Relaxed structures from a DFT study of the reaction Si3H8(g) → Si3H7* + H* (dissociative adsorption) at the two atoms of one dimer (bare Si and bare Si) on clean Si(001)-2×1

They can include metastable forms and reference structures, such as a clean host or a free molecule. Learned potentials proposed many of the starting structures, and made any amorphous part.

A slab (H40Si115), relaxed in r2SCAN+rVV10 with the first 64 atoms held:
155
Lattice="15.3748 0 0 0 15.3748 0 0 0 27.5" pbc="T T F"
H 1.922 0.789 6
H 5.766 0.789 6
H 9.609 0.789 6
H 13.453 0.789 6
H 1.922 3.055 6
H 5.766 3.055 6
H 9.609 3.055 6
H 13.453 3.055 6
H 1.922 4.633 6
H 5.766 4.633 6
H 9.609 4.633 6
H 13.453 4.633 6
H 1.922 6.899 6
H 5.766 6.899 6
H 9.609 6.899 6
H 13.453 6.899 6
H 1.922 8.476 6
H 5.766 8.476 6
H 9.609 8.476 6
H 13.453 8.476 6
H 1.922 10.742 6
H 5.766 10.742 6
H 9.609 10.742 6
H 13.453 10.742 6
H 1.922 12.32 6
H 5.766 12.32 6
H 9.609 12.32 6
H 13.453 12.32 6
H 1.922 14.586 6
H 5.766 14.586 6
H 9.609 14.586 6
H 13.453 14.586 6
Si 1.922 1.922 6.968
Si 5.766 1.922 6.968
Si 9.609 1.922 6.968
Si 13.453 1.922 6.968
Si 1.922 5.766 6.968
Si 5.766 5.766 6.968
Si 9.609 5.766 6.968
Si 13.453 5.766 6.968
Si 1.922 9.609 6.968
Si 5.766 9.609 6.968
Si 9.609 9.609 6.968
Si 13.453 9.609 6.968
Si 1.922 13.453 6.968
Si 5.766 13.453 6.968
Si 9.609 13.453 6.968
Si 13.453 13.453 6.968
Si 0 1.922 8.327
Si 3.844 1.922 8.327
Si 7.687 1.922 8.327
Si 11.531 1.922 8.327
Si 0 5.766 8.327
Si 3.844 5.766 8.327
Si 7.687 5.766 8.327
Si 11.531 5.766 8.327
Si 0 9.609 8.327
Si 3.844 9.609 8.327
Si 7.687 9.609 8.327
Si 11.531 9.609 8.327
Si 0 13.453 8.327
Si 3.844 13.453 8.327
Si 7.687 13.453 8.327
Si 11.531 13.453 8.327
Si 3.86 0 9.687
Si 7.624 0 9.685
Si 11.545 0 9.683
Si 15.309 0 9.682
Si 3.911 3.844 9.684
Si 7.67 3.843 9.687
Si 11.59 3.844 9.682
Si 15.359 3.844 9.685
Si 3.866 7.687 9.681
Si 7.623 7.687 9.681
Si 11.545 7.687 9.682
Si 15.311 7.687 9.679
Si 3.911 11.531 9.684
Si 7.67 11.532 9.687
Si 11.59 11.53 9.682
Si 15.359 11.531 9.685
Si 1.888 0 10.941
Si 9.58 0 10.944
Si 1.956 3.844 10.94
Si 9.637 3.845 10.945
Si 1.897 7.687 10.928
Si 9.577 7.687 10.938
Si 1.956 11.531 10.94
Si 9.637 11.53 10.945
Si 5.735 0 11.146
Si 13.421 0 11.139
Si 5.795 3.845 11.149
Si 13.479 3.844 11.136
Si 5.738 7.687 11.143
Si 13.424 7.687 11.134
Si 5.795 11.529 11.149
Si 13.479 11.531 11.136
Si 1.919 1.922 12.269
Si 9.613 1.922 12.271
Si 1.929 5.772 12.258
Si 9.609 5.767 12.265
Si 1.929 9.602 12.257
Si 9.609 9.608 12.264
Si 1.919 13.452 12.27
Si 9.612 13.453 12.272
Si 13.448 1.923 12.545
Si 13.448 5.766 12.539
Si 13.448 9.609 12.54
Si 13.448 13.451 12.544
Si 5.765 1.921 12.559
Si 5.776 5.77 12.557
Si 5.776 9.604 12.558
Si 5.765 13.454 12.558
Si 0.097 1.814 13.799
Si 7.799 1.814 13.805
Si 3.732 2.028 13.81
Si 11.429 2.034 13.808
Si 3.739 5.663 13.804
Si 11.415 5.674 13.777
Si 0.106 5.874 13.776
Si 7.806 5.896 13.813
Si 0.107 9.499 13.776
Si 7.806 9.477 13.813
Si 3.739 9.713 13.803
Si 11.414 9.702 13.776
Si 3.732 13.349 13.81
Si 11.429 13.341 13.809
Si 0.097 13.559 13.799
Si 7.798 13.559 13.806
Si 2.834 0.001 14.54
Si 10.555 0 14.542
Si 0.977 3.846 14.527
Si 8.672 3.856 14.52
Si 2.851 7.688 14.546
Si 0.978 11.527 14.527
Si 8.671 11.518 14.521
Si 10.628 7.688 14.69
Si 10.894 3.864 15.238
Si 0.605 7.687 15.241
Si 10.893 11.511 15.238
Si 0.607 -0.001 15.261
Si 8.332 -0.001 15.259
Si 3.196 3.848 15.259
Si 8.31 7.687 15.325
Si 3.197 11.528 15.258
H 13.857 5.208 16.202
H 11.491 7.688 16.245
H 13.855 10.17 16.198
Si 12.348 7.689 17.55
Si 13.573 5.684 17.579
Si 13.572 9.695 17.576
H 12.799 4.655 18.316
H 14.851 5.954 18.285
H 14.852 9.425 18.28
H 12.8 10.724 18.313
H 11.288 7.69 18.593

A slab (H40Si115), relaxed in r2SCAN+rVV10 with the first 64 atoms held:
155
Lattice="15.3748 0 0 0 15.3748 0 0 0 27.5" pbc="T T F"
H 1.922 0.789 6
H 5.766 0.789 6
H 9.609 0.789 6
H 13.453 0.789 6
H 1.922 3.055 6
H 5.766 3.055 6
H 9.609 3.055 6
H 13.453 3.055 6
H 1.922 4.633 6
H 5.766 4.633 6
H 9.609 4.633 6
H 13.453 4.633 6
H 1.922 6.899 6
H 5.766 6.899 6
H 9.609 6.899 6
H 13.453 6.899 6
H 1.922 8.476 6
H 5.766 8.476 6
H 9.609 8.476 6
H 13.453 8.476 6
H 1.922 10.742 6
H 5.766 10.742 6
H 9.609 10.742 6
H 13.453 10.742 6
H 1.922 12.32 6
H 5.766 12.32 6
H 9.609 12.32 6
H 13.453 12.32 6
H 1.922 14.586 6
H 5.766 14.586 6
H 9.609 14.586 6
H 13.453 14.586 6
Si 1.922 1.922 6.968
Si 5.766 1.922 6.968
Si 9.609 1.922 6.968
Si 13.453 1.922 6.968
Si 1.922 5.766 6.968
Si 5.766 5.766 6.968
Si 9.609 5.766 6.968
Si 13.453 5.766 6.968
Si 1.922 9.609 6.968
Si 5.766 9.609 6.968
Si 9.609 9.609 6.968
Si 13.453 9.609 6.968
Si 1.922 13.453 6.968
Si 5.766 13.453 6.968
Si 9.609 13.453 6.968
Si 13.453 13.453 6.968
Si 0 1.922 8.327
Si 3.844 1.922 8.327
Si 7.687 1.922 8.327
Si 11.531 1.922 8.327
Si 0 5.766 8.327
Si 3.844 5.766 8.327
Si 7.687 5.766 8.327
Si 11.531 5.766 8.327
Si 0 9.609 8.327
Si 3.844 9.609 8.327
Si 7.687 9.609 8.327
Si 11.531 9.609 8.327
Si 0 13.453 8.327
Si 3.844 13.453 8.327
Si 7.687 13.453 8.327
Si 11.531 13.453 8.327
Si 3.861 0 9.685
Si 7.627 0 9.683
Si 11.548 0 9.686
Si 15.31 0 9.683
Si 3.91 3.843 9.681
Si 7.675 3.843 9.684
Si 11.593 3.844 9.686
Si 15.357 3.844 9.687
Si 3.861 7.688 9.684
Si 7.623 7.687 9.678
Si 11.546 7.687 9.685
Si 15.309 7.687 9.68
Si 3.907 11.531 9.682
Si 7.669 11.534 9.681
Si 11.591 11.531 9.684
Si 15.356 11.531 9.687
Si 1.89 0 10.94
Si 9.582 0.001 10.945
Si 1.955 3.844 10.94
Si 9.639 3.847 10.948
Si 1.89 7.688 10.936
Si 9.574 7.686 10.938
Si 1.952 11.53 10.942
Si 9.633 11.535 10.939
Si 5.74 -0.001 11.14
Si 13.425 0 11.145
Si 5.798 3.843 11.137
Si 13.481 3.844 11.146
Si 5.739 7.688 11.138
Si 13.426 7.686 11.14
Si 5.795 11.531 11.138
Si 13.478 11.53 11.146
Si 1.925 1.922 12.268
Si 9.611 1.922 12.272
Si 1.927 5.769 12.264
Si 9.61 5.768 12.27
Si 1.921 9.605 12.268
Si 9.598 9.614 12.251
Si 1.924 13.452 12.269
Si 9.612 13.453 12.272
Si 5.772 1.922 12.546
Si 5.781 5.765 12.542
Si 5.776 9.61 12.544
Si 5.771 13.451 12.548
Si 13.453 1.922 12.557
Si 13.452 5.768 12.554
Si 13.445 9.604 12.552
Si 13.452 13.453 12.555
Si 0.111 1.815 13.807
Si 7.795 1.818 13.805
Si 3.745 2.027 13.797
Si 11.424 2.03 13.812
Si 3.754 5.656 13.789
Si 11.411 5.677 13.787
Si 0.113 5.871 13.798
Si 7.797 5.889 13.81
Si 0.104 9.5 13.804
Si 7.798 9.487 13.803
Si 3.748 9.717 13.793
Si 11.392 9.699 13.762
Si 3.744 13.344 13.801
Si 11.426 13.343 13.813
Si 0.108 13.56 13.806
Si 7.796 13.554 13.805
Si 2.865 -0.001 14.538
Si 10.534 -0.001 14.544
Si 1.001 3.844 14.537
Si 8.673 3.856 14.527
Si 2.883 7.684 14.527
Si 0.993 11.53 14.535
Si 8.676 11.517 14.528
Si 10.605 7.69 14.699
Si 10.895 3.861 15.245
Si 10.904 11.506 15.242
Si 0.64 0 15.262
Si 8.309 -0.001 15.261
Si 3.23 3.846 15.252
Si 0.658 7.683 15.251
Si 8.279 7.69 15.314
Si 3.218 11.527 15.255
H 13.241 8.87 16.039
H 11.187 7.619 16.345
H 13.898 5.293 16.536
Si 12.492 8.111 17.068
Si 13.51 6.103 17.718
H 12.531 5.358 18.546
H 14.7 6.44 18.536
H 10.199 9.793 18.462
Si 11.616 9.487 18.761
H 12.423 10.727 18.831
H 11.707 8.753 20.049

A slab (H40Si115), relaxed in r2SCAN+rVV10 with the first 64 atoms held:
155
Lattice="15.3748 0 0 0 15.3748 0 0 0 27.5" pbc="T T F"
H 1.922 0.789 6
H 5.766 0.789 6
H 9.609 0.789 6
H 13.453 0.789 6
H 1.922 3.055 6
H 5.766 3.055 6
H 9.609 3.055 6
H 13.453 3.055 6
H 1.922 4.633 6
H 5.766 4.633 6
H 9.609 4.633 6
H 13.453 4.633 6
H 1.922 6.899 6
H 5.766 6.899 6
H 9.609 6.899 6
H 13.453 6.899 6
H 1.922 8.476 6
H 5.766 8.476 6
H 9.609 8.476 6
H 13.453 8.476 6
H 1.922 10.742 6
H 5.766 10.742 6
H 9.609 10.742 6
H 13.453 10.742 6
H 1.922 12.32 6
H 5.766 12.32 6
H 9.609 12.32 6
H 13.453 12.32 6
H 1.922 14.586 6
H 5.766 14.586 6
H 9.609 14.586 6
H 13.453 14.586 6
Si 1.922 1.922 6.968
Si 5.766 1.922 6.968
Si 9.609 1.922 6.968
Si 13.453 1.922 6.968
Si 1.922 5.766 6.968
Si 5.766 5.766 6.968
Si 9.609 5.766 6.968
Si 13.453 5.766 6.968
Si 1.922 9.609 6.968
Si 5.766 9.609 6.968
Si 9.609 9.609 6.968
Si 13.453 9.609 6.968
Si 1.922 13.453 6.968
Si 5.766 13.453 6.968
Si 9.609 13.453 6.968
Si 13.453 13.453 6.968
Si 0 1.922 8.327
Si 3.844 1.922 8.327
Si 7.687 1.922 8.327
Si 11.531 1.922 8.327
Si 0 5.766 8.327
Si 3.844 5.766 8.327
Si 7.687 5.766 8.327
Si 11.531 5.766 8.327
Si 0 9.609 8.327
Si 3.844 9.609 8.327
Si 7.687 9.609 8.327
Si 11.531 9.609 8.327
Si 0 13.453 8.327
Si 3.844 13.453 8.327
Si 7.687 13.453 8.327
Si 11.531 13.453 8.327
Si 3.86 -0.001 9.687
Si 7.625 -0.001 9.684
Si 11.544 -0.001 9.688
Si 15.309 0 9.682
Si 3.908 3.844 9.681
Si 7.672 3.844 9.686
Si 11.592 3.844 9.685
Si 15.358 3.844 9.686
Si 3.86 7.687 9.684
Si 7.628 7.688 9.682
Si 11.552 7.685 9.683
Si 15.311 7.687 9.681
Si 3.909 11.532 9.679
Si 7.674 11.53 9.685
Si 11.596 11.532 9.681
Si 15.357 11.532 9.683
Si 1.889 0.002 10.941
Si 1.954 3.847 10.94
Si 9.638 3.842 10.948
Si 1.89 7.69 10.939
Si 9.586 7.682 10.938
Si 1.952 11.537 10.934
Si 9.644 11.527 10.942
Si 9.576 15.365 10.95
Si 13.423 0.001 11.143
Si 5.793 3.842 11.14
Si 13.48 3.844 11.143
Si 5.738 7.687 11.136
Si 13.426 7.689 11.142
Si 5.794 11.533 11.137
Si 13.482 11.533 11.14
Si 5.739 15.373 11.142
Si 1.922 1.925 12.267
Si 9.606 1.917 12.272
Si 1.922 5.769 12.269
Si 9.604 5.767 12.275
Si 1.921 9.617 12.258
Si 9.621 9.598 12.257
Si 9.603 13.443 12.278
Si 1.921 13.454 12.267
Si 5.766 1.921 12.55
Si 5.763 5.766 12.544
Si 5.767 9.61 12.54
Si 13.451 9.613 12.549
Si 13.447 13.454 12.55
Si 13.449 1.923 12.553
Si 13.454 5.767 12.55
Si 5.769 13.451 12.552
Si 0.106 1.818 13.803
Si 7.79 1.81 13.807
Si 3.738 2.029 13.801
Si 11.419 2.026 13.806
Si 3.74 5.662 13.802
Si 11.426 5.667 13.803
Si 0.107 5.874 13.806
Si 7.781 5.876 13.806
Si 0.108 9.508 13.797
Si 7.813 9.509 13.753
Si 3.737 9.721 13.786
Si 11.429 9.735 13.808
Si 3.74 13.348 13.799
Si 11.421 13.342 13.805
Si 7.8 13.545 13.802
Si 0.103 13.561 13.803
Si 2.854 0.001 14.535
Si 0.995 3.845 14.537
Si 8.663 3.846 14.54
Si 2.86 7.693 14.531
Si 10.556 7.703 14.528
Si 0.992 11.535 14.54
Si 10.534 15.368 14.532
Si 8.594 11.514 14.697
Si 10.887 3.849 15.249
Si 8.317 7.708 15.234
Si 0.63 0.002 15.258
Si 3.22 3.846 15.261
Si 0.637 7.695 15.257
Si 3.226 11.53 15.256
Si 10.918 11.539 15.291
Si 8.312 15.364 15.256
H 5.444 8.968 16.125
H 7.739 11.447 16.223
H 10.514 9.159 17.204
Si 5.87 9.221 17.525
Si 7.688 10.71 17.61
H 6.291 7.952 18.167
H 4.735 9.813 18.279
Si 9.763 9.841 18.281
H 7.37 11.903 18.444
H 10.577 10.911 18.902
H 9.393 8.842 19.323
